Relaxed surfaces of N2Hf4PbCd3 (P-3m1)

Miller indices refer to the conventional cell with roughly a = 6.4 Å, c = 9.6 Å. A slab's termination, or an adsorbate's site, needn't be the most stable one. Unless it was free, the lattice is the bulk crystal's, which may come from another functional.

A (0001) slab (6 Cd, 8 Hf, 4 N and 2 Pb atoms), relaxed in r2SCAN:
20
Lattice="6.4816 0 0 -3.2408 5.6133 0 0 0 22.5204" pbc="T T F"
Pb 3.241 1.871 7.387
Cd 0 1.934 7.622
Cd -1.566 4.646 7.622
Cd 1.566 4.646 7.622
Hf 1.613 0.931 10.023
Hf 4.869 0.931 10.023
Hf 0 3.742 10.037
Hf 3.241 3.751 10.023
N 0 0 11.26
N 3.241 0 11.26
N -1.62 2.807 11.26
N 1.62 2.807 11.26
Hf 0 1.863 12.497
Hf 3.241 1.871 12.483
Hf -1.628 4.682 12.497
Hf 1.628 4.682 12.497
Cd 1.675 0.967 14.898
Cd 4.807 0.967 14.898
Cd 3.241 3.68 14.898
Pb 0 3.742 15.133

A (0001) slab with O added as an adsorbate (6 Cd, 8 Hf, 4 N, 1 O and 2 Pb atoms), relaxed in r2SCAN with the first 12 atoms held:
21
Lattice="6.4816 0 0 -3.2408 5.6133 0 0 0 22.5204" pbc="T T F"
Pb 3.241 1.871 6.137
Cd 0 1.934 6.372
Cd -1.566 4.646 6.372
Cd 1.566 4.646 6.372
Hf 1.613 0.931 8.773
Hf 4.869 0.931 8.773
Hf 0 3.742 8.787
Hf 3.241 3.751 8.773
N 0 0 10.01
N 3.241 0 10.01
N -1.62 2.807 10.01
N 1.62 2.807 10.01
Hf 0 1.869 11.243
Hf 3.241 1.871 11.218
Hf -1.622 4.679 11.243
Hf 1.622 4.679 11.243
Cd 1.576 0.911 13.686
Cd 4.905 0.91 13.687
Cd 3.239 3.793 13.686
Pb -0.001 3.743 13.757
O 3.241 1.871 14.648

A (0001) slab with O added as an adsorbate (6 Cd, 8 Hf, 4 N, 1 O and 2 Pb atoms), relaxed in r2SCAN with the first 12 atoms held:
21
Lattice="6.4816 0 0 -3.2408 5.6133 0 0 0 22.5204" pbc="T T F"
Pb 3.241 1.871 6.137
Cd 0 1.934 6.372
Cd -1.566 4.646 6.372
Cd 1.566 4.646 6.372
Hf 1.613 0.931 8.773
Hf 4.869 0.931 8.773
Hf 0 3.742 8.787
Hf 3.241 3.751 8.773
N 0 0 10.01
N 3.241 0 10.01
N -1.62 2.807 10.01
N 1.62 2.807 10.01
Hf 0 1.865 11.247
Hf 3.241 1.869 11.241
Hf -1.631 4.675 11.234
Hf 1.631 4.675 11.234
Cd 3.241 3.734 13.606
Cd 1.733 1.049 13.689
Cd 4.749 1.049 13.689
Pb 0 3.979 13.94
O 0 1.877 14.64
